Relaxed surfaces of Fe5Al4Ni (R3m)

Miller indices refer to the conventional cell with roughly a = 4.1 Å, c = 24.9 Å. A slab's termination, or an adsorbate's site, needn't be the most stable one. Unless it was free, the lattice is the bulk crystal's, which may come from another functional.

A (11-20) slab (40 Al, 50 Fe and 10 Ni atoms), relaxed in r2SCAN:
100
Lattice="7.0636 0 0 -2.3545 16.817 0 0 0 22.2964" pbc="T T F"
Al -0.143 2.288 6.822
Al 2.211 10.696 6.822
Al 2.181 0.608 6.895
Al -0.208 7.429 6.942
Al 4.535 9.017 6.895
Al 2.146 15.837 6.942
Al 2.374 5.695 6.989
Fe 2.149 8.186 7.047
Al 4.729 14.103 6.989
Fe 4.503 16.595 7.047
Fe 4.487 1.637 7.06
Fe 4.586 4.114 7.149
Fe -0.223 10.045 7.06
Fe -0.123 12.522 7.149
Fe 2.26 3.19 7.236
Fe -0.002 4.792 7.191
Ni 4.592 6.634 7.249
Fe 4.614 11.599 7.236
Fe 2.353 13.201 7.191
Ni -0.117 15.042 7.249
Fe 3.583 0.122 9.027
Fe 1.245 1.863 9.02
Fe 6.04 3.442 8.974
Fe -1.126 8.53 9.027
Fe 3.599 10.271 9.02
Fe 1.331 11.85 8.974
Al 5.958 6.014 9.147
Ni 1.246 6.847 9.062
Al 1.249 14.422 9.147
Ni 3.601 15.256 9.062
Al 5.925 0.892 9.155
Al 3.657 2.602 9.226
Fe 1.267 4.342 9.227
Fe 3.598 5.095 9.154
Al 3.611 7.695 9.162
Al 1.215 9.3 9.155
Al -1.052 11.01 9.226
Fe 3.621 12.75 9.227
Fe -1.111 13.503 9.154
Al -1.098 16.104 9.162
Fe 0.114 0.163 11.148
Al 2.484 0.912 11.148
Fe 4.824 1.783 11.148
Al 0.057 2.668 11.148
Fe 2.456 3.537 11.148
Fe 4.85 4.255 11.148
Fe 0.08 5.16 11.148
Al 2.405 6.075 11.148
Ni 4.784 6.832 11.148
Al 0.063 7.716 11.148
Fe 2.469 8.571 11.148
Al 4.838 9.32 11.148
Fe 0.115 10.192 11.148
Al 2.411 11.076 11.148
Fe 4.81 11.946 11.148
Fe 0.141 12.664 11.148
Fe 2.434 13.568 11.148
Al 4.76 14.483 11.148
Ni 0.075 15.241 11.148
Al 2.418 16.124 11.148
Al 5.925 0.892 13.141
Al 3.657 2.602 13.071
Fe 1.267 4.342 13.069
Fe 3.598 5.095 13.143
Al 5.958 6.014 13.149
Al 3.611 7.695 13.134
Al 1.215 9.3 13.141
Al -1.052 11.01 13.071
Fe 3.621 12.75 13.069
Fe -1.111 13.503 13.143
Al 1.249 14.422 13.149
Al -1.098 16.104 13.134
Ni 1.246 6.847 13.234
Ni 3.601 15.256 13.234
Fe 3.583 0.122 13.269
Fe 1.245 1.863 13.276
Fe 6.04 3.442 13.322
Fe -1.126 8.53 13.269
Fe 3.599 10.271 13.276
Fe 1.331 11.85 13.322
Ni 4.592 6.634 15.048
Ni -0.117 15.042 15.048
Fe 2.26 3.19 15.061
Fe 4.586 4.114 15.147
Fe -0.002 4.792 15.105
Fe 4.614 11.599 15.061
Fe -0.123 12.522 15.147
Fe 2.353 13.201 15.105
Fe 4.487 1.637 15.237
Fe 2.149 8.186 15.25
Fe -0.223 10.045 15.237
Fe 4.503 16.595 15.25
Al 2.374 5.695 15.307
Al 4.729 14.103 15.307
Al 2.181 0.608 15.402
Al -0.208 7.429 15.354
Al 4.535 9.017 15.402
Al 2.146 15.837 15.354
Al -0.143 2.288 15.474
Al 2.211 10.696 15.474

A (1 0 -1 10) slab (40 Al, 50 Fe and 10 Ni atoms), relaxed in r2SCAN with the first 20 atoms held:
100
Lattice="4.0782 0 0 0 28.9344 0 0 0 22.474" pbc="T T F"
Al 2.039 1.36 11.197
Fe 0 2.786 11.226
Fe 0 5.715 11.175
Fe 0 8.558 11.247
Fe 2.039 10.003 11.249
Al 2.039 12.929 11.203
Ni 0 14.351 11.237
Al 2.039 15.827 11.197
Fe 0 17.253 11.226
Fe 0 20.182 11.175
Fe 0 23.025 11.247
Fe 2.039 24.47 11.249
Al 2.039 27.396 11.203
Ni 0 28.818 11.237
Al 2.039 4.18 11.299
Al 2.039 7.088 11.278
Fe 0 11.434 11.27
Al 2.039 18.648 11.299
Al 2.039 21.556 11.278
Fe 0 25.901 11.27
Al 2.039 1.355 7
Al 2.039 9.983 6.991
Al 2.039 12.896 7.02
Al 2.039 15.822 7
Al 2.039 24.45 6.991
Al 2.039 27.363 7.02
Fe 0 5.706 7.143
Al 2.039 7.227 7.105
Fe 0 11.453 7.123
Fe 0 14.373 7.104
Fe 0 20.173 7.143
Al 2.039 21.694 7.105
Fe 0 25.92 7.123
Fe 0 28.84 7.104
Fe 0 2.855 7.172
Fe 0 17.322 7.172
Fe 2.039 4.298 7.258
Ni 0 8.637 7.278
Fe 2.039 18.765 7.258
Ni 0 23.105 7.278
Fe 2.039 2.813 9.098
Ni 2.039 11.473 9.137
Fe 2.039 14.379 9.095
Fe 2.039 17.28 9.098
Ni 2.039 25.94 9.137
Fe 2.039 28.847 9.095
Al 0 4.246 9.242
Fe 2.039 5.692 9.203
Fe 0 7.12 9.212
Fe 2.039 8.571 9.238
Al 0 10.026 9.223
Al 0 12.93 9.237
Al 0 18.713 9.242
Fe 2.039 20.159 9.203
Fe 0 21.587 9.212
Fe 2.039 23.038 9.238
Al 0 24.494 9.223
Al 0 27.397 9.237
Al 0 1.306 9.252
Al 0 15.773 9.252
Al 0 1.322 13.202
Al 0 15.789 13.202
Ni 2.039 2.762 13.256
Al 0 4.206 13.259
Fe 2.039 5.63 13.267
Al 0 7.021 13.332
Fe 2.039 8.591 13.254
Al 0 10.036 13.313
Fe 2.039 11.502 13.329
Fe 0 12.885 13.288
Fe 2.039 14.301 13.301
Ni 2.039 17.229 13.256
Al 0 18.673 13.259
Fe 2.039 20.097 13.267
Al 0 21.489 13.332
Fe 2.039 23.058 13.254
Al 0 24.503 13.313
Fe 2.039 25.969 13.329
Fe 0 27.352 13.288
Fe 2.039 28.768 13.301
Fe 2.039 1.284 15.202
Ni 0 5.578 15.234
Fe 2.039 15.751 15.202
Ni 0 20.045 15.234
Al 2.039 4.209 15.35
Fe 0 11.543 15.335
Fe 0 14.427 15.319
Al 2.039 18.676 15.35
Fe 0 26.01 15.335
Fe 0 28.895 15.319
Fe 0 2.646 15.378
Al 2.039 7.001 15.364
Fe 0 8.571 15.372
Fe 0 17.113 15.378
Al 2.039 21.468 15.364
Fe 0 23.038 15.372
Al 2.039 10.002 15.52
Al 2.039 12.975 15.468
Al 2.039 24.469 15.52
Al 2.039 27.442 15.468

A (0001) slab (16 Al, 20 Fe and 4 Ni atoms, net moment 0.2 μB), relaxed in r2SCAN with the first 20 atoms held:
40
Lattice="4.0782 0 0 0 7.0636 0 0 0 30.957" pbc="T T F"
Ni 0 2.355 12.039
Ni 2.039 5.886 12.039
Al 2.039 1.177 12.93
Al 0 4.709 12.93
Fe 0 0 13.735
Fe 2.039 3.532 13.735
Al 0 2.355 14.486
Al 2.039 5.886 14.486
Fe 2.039 1.177 15.479
Fe 0 4.709 15.479
Al 0 0 16.193
Al 2.039 3.532 16.193
Fe 0 2.355 17.073
Fe 2.039 5.886 17.073
Fe 2.039 1.177 17.911
Fe 0 4.709 17.911
Fe 0 0 18.725
Fe 2.039 3.532 18.725
Al 0 2.355 19.649
Al 2.039 5.886 19.649
Fe 0 2.282 7.315
Al 2.039 0.809 7.637
Al 0 4.787 7.873
Fe 2.039 3.347 8.575
Fe 0 0.088 8.746
Fe 2.039 5.807 9.383
Fe 0 2.377 9.644
Fe 2.039 1.129 10.258
Fe 0 4.749 10.342
Al 2.039 3.54 11.204
Al 0 7.056 11.264
Ni 2.039 1.202 20.47
Ni 0 4.689 20.512
Al 0 0.004 21.146
Al 2.039 3.543 21.382
Fe 0 2.274 22.16
Fe 2.039 5.998 22.305
Al 0 4.552 23.037
Al 2.039 1.41 23.099
Fe 0 7.06 23.623

A (10-17) slab (40 Al, 50 Fe and 10 Ni atoms), relaxed in r2SCAN with the first 36 atoms held:
100
Lattice="4.0782 0 0 0 23.547 0 0 0 26.4977" pbc="T T F"
Al 2.039 1.958 11.149
Al 0 13.732 11.149
Fe 0 3.491 11.295
Fe 2.039 15.265 11.295
Al 2.039 4.825 11.636
Al 0 16.599 11.636
Fe 0 6.278 11.861
Fe 2.039 18.051 11.861
Fe 2.039 7.7 12.115
Fe 0 19.474 12.115
Fe 0 9.106 12.385
Fe 2.039 20.88 12.385
Al 2.039 10.59 12.58
Al 0 22.363 12.58
Ni 2.039 0.211 12.862
Ni 0 11.984 12.862
Al 0 1.671 13.079
Al 2.039 13.444 13.079
Fe 2.039 3.07 13.356
Fe 0 14.843 13.356
Al 0 4.431 13.671
Al 2.039 16.204 13.671
Fe 2.039 5.963 13.817
Fe 0 17.737 13.817
Al 0 7.297 14.158
Al 2.039 19.071 14.158
Fe 2.039 8.75 14.383
Fe 0 20.523 14.383
Fe 0 10.172 14.637
Fe 2.039 21.946 14.637
Fe 2.039 11.578 14.908
Fe 0 23.352 14.908
Al 2.039 1.288 15.102
Al 0 13.062 15.102
Ni 0 2.683 15.384
Ni 2.039 14.456 15.384
Fe 2.039 2.906 7.269
Fe 0 14.68 7.269
Fe 0 4.318 7.46
Al 2.039 5.733 7.535
Fe 2.039 16.091 7.46
Al 0 17.507 7.535
Al 2.039 8.425 7.904
Al 0 20.199 7.904
Ni 0 7.054 7.972
Ni 2.039 18.828 7.972
Fe 0 9.827 8.288
Fe 2.039 21.601 8.288
Al 2.039 11.265 8.448
Al 0 23.039 8.448
Fe 2.039 0.861 8.77
Fe 0 12.635 8.77
Al 0 2.317 8.996
Al 2.039 14.09 8.996
Fe 2.039 3.832 9.371
Fe 0 15.606 9.371
Fe 0 5.257 9.66
Fe 2.039 17.031 9.66
Fe 2.039 6.653 9.885
Fe 0 18.427 9.885
Al 0 8.079 10.135
Al 2.039 19.853 10.135
Ni 2.039 9.515 10.287
Ni 0 21.288 10.287
Al 0 10.951 10.633
Al 2.039 22.724 10.633
Fe 0 0.599 10.78
Fe 2.039 12.373 10.78
Al 2.039 4.109 15.619
Al 0 15.883 15.619
Fe 0 5.52 15.875
Fe 2.039 17.293 15.875
Al 2.039 6.889 16.179
Al 0 18.663 16.179
Fe 0 8.437 16.369
Fe 2.039 20.211 16.369
Al 2.039 9.824 16.652
Al 0 21.597 16.652
Fe 0 0.851 17.033
Fe 0 11.261 16.971
Fe 2.039 12.625 17.033
Fe 2.039 23.034 16.971
Fe 2.039 2.267 17.65
Al 0 3.818 17.674
Fe 0 14.04 17.65
Al 2.039 15.591 17.674
Ni 2.039 5.157 17.799
Ni 0 16.931 17.799
Al 0 6.549 18.168
Al 2.039 18.322 18.168
Fe 2.039 8.082 18.441
Fe 0 19.856 18.441
Fe 2.039 11.002 18.839
Fe 0 22.776 18.839
Al 0 9.427 18.879
Al 2.039 21.2 18.879
Fe 0 1.774 19.196
Fe 2.039 13.547 19.196
Al 2.039 0.374 19.497
Al 0 12.148 19.497

A (11-23) slab (48 Al, 60 Fe and 12 Ni atoms), relaxed in r2SCAN with the first 44 atoms held:
120
Lattice="7.0636 0 0 -2.3545 17.3045 0 0 0 25.8122" pbc="T T F"
Fe 3.532 4.384 10.816
Fe 2.355 13.036 10.816
Al 5.886 5.282 11.033
Al 4.709 13.934 11.033
Ni 1.177 6.058 11.221
Ni 0 14.71 11.221
Al 3.532 6.924 11.431
Al 2.355 15.576 11.431
Fe 5.886 7.705 11.621
Fe 4.709 16.358 11.621
Al 1.177 8.436 11.798
Al 0 17.088 11.798
Fe 4.709 0.748 12.032
Fe 3.532 9.4 12.032
Al 0 1.442 12.2
Al -1.177 10.095 12.2
Fe 2.355 2.297 12.408
Fe 1.177 10.95 12.408
Fe 4.709 3.112 12.605
Fe 3.532 11.764 12.605
Fe 0 3.903 12.797
Fe -1.177 12.556 12.797
Al 2.355 4.801 13.015
Al 1.177 13.453 13.015
Ni 4.709 5.577 13.203
Ni 3.532 14.229 13.203
Al 0 6.443 13.413
Al -1.177 15.095 13.413
Fe 2.355 7.225 13.603
Fe 1.177 15.877 13.603
Al 4.709 7.956 13.78
Al 3.532 16.608 13.78
Fe 1.177 0.267 14.014
Fe 0 8.92 14.014
Al 3.532 0.962 14.182
Al 2.355 9.614 14.182
Fe 5.886 1.817 14.389
Fe 4.709 10.469 14.389
Fe 1.177 2.631 14.587
Fe 0 11.284 14.587
Fe 3.532 3.423 14.779
Fe 2.355 12.075 14.779
Al 5.886 4.321 14.997
Al 4.709 12.973 14.997
Al 5.832 6.141 7.24
Al 4.654 14.793 7.24
Ni 1.007 6.964 7.483
Al 3.414 7.769 7.457
Ni -0.17 15.616 7.483
Al 2.237 16.421 7.457
Al 2.26 0.68 7.644
Fe 5.75 8.568 7.591
Al 1.082 9.332 7.644
Fe 4.572 17.22 7.591
Al -0.134 2.403 7.928
Al -1.311 11.055 7.928
Fe 4.573 1.669 8.023
Fe 3.395 10.322 8.023
Fe 2.263 3.156 8.525
Fe 1.086 11.808 8.525
Fe 4.735 4.024 8.707
Fe 3.558 12.676 8.707
Fe 0.11 4.737 8.802
Fe -1.067 13.389 8.802
Al 2.419 5.696 8.978
Al 1.242 14.348 8.978
Ni 4.684 6.534 9.326
Ni 3.507 15.186 9.326
Al -0.026 7.343 9.522
Al -1.203 15.996 9.522
Fe 2.308 8.162 9.624
Fe 1.131 16.814 9.624
Al 5.832 0.262 9.819
Al 4.654 8.914 9.819
Fe 1.127 1.289 9.926
Fe -0.05 9.941 9.926
Al 3.538 1.912 10.261
Al 2.361 10.564 10.261
Fe 5.94 2.77 10.366
Fe 4.762 11.422 10.366
Fe 1.196 3.6 10.713
Fe 0.019 12.253 10.713
Ni 1.176 5.067 15.186
Ni -0.001 13.72 15.186
Al 3.532 5.949 15.371
Al 2.355 14.602 15.371
Fe 5.878 6.738 15.604
Fe 4.701 15.391 15.604
Al 1.176 7.439 15.766
Al -0.002 16.091 15.766
Al 0.001 0.508 16.099
Fe 3.527 8.413 16.09
Al -1.176 9.161 16.099
Fe 2.349 17.065 16.09
Fe 2.329 1.288 16.33
Fe 1.152 9.94 16.33
Fe 4.648 2.124 16.508
Fe 3.471 10.777 16.508
Fe -0.012 2.956 16.788
Fe -1.189 11.608 16.788
Al 2.399 3.764 17.019
Al 1.221 12.417 17.019
Ni 4.66 4.597 17.066
Ni 3.482 13.249 17.066
Al -0.06 5.381 17.417
Al -1.237 14.033 17.417
Fe 2.293 6.264 17.721
Fe 1.116 14.916 17.721
Al 4.722 6.853 17.851
Al 3.545 15.505 17.851
Fe -0.02 7.921 17.971
Fe -1.197 16.574 17.971
Fe 5.909 0.678 18.232
Fe 4.732 9.33 18.232
Al 3.487 0.165 18.299
Al 2.31 8.818 18.299
Fe 1.118 1.604 18.358
Fe -0.059 10.256 18.358
Fe 5.62 3.047 18.635
Fe 4.442 11.7 18.635
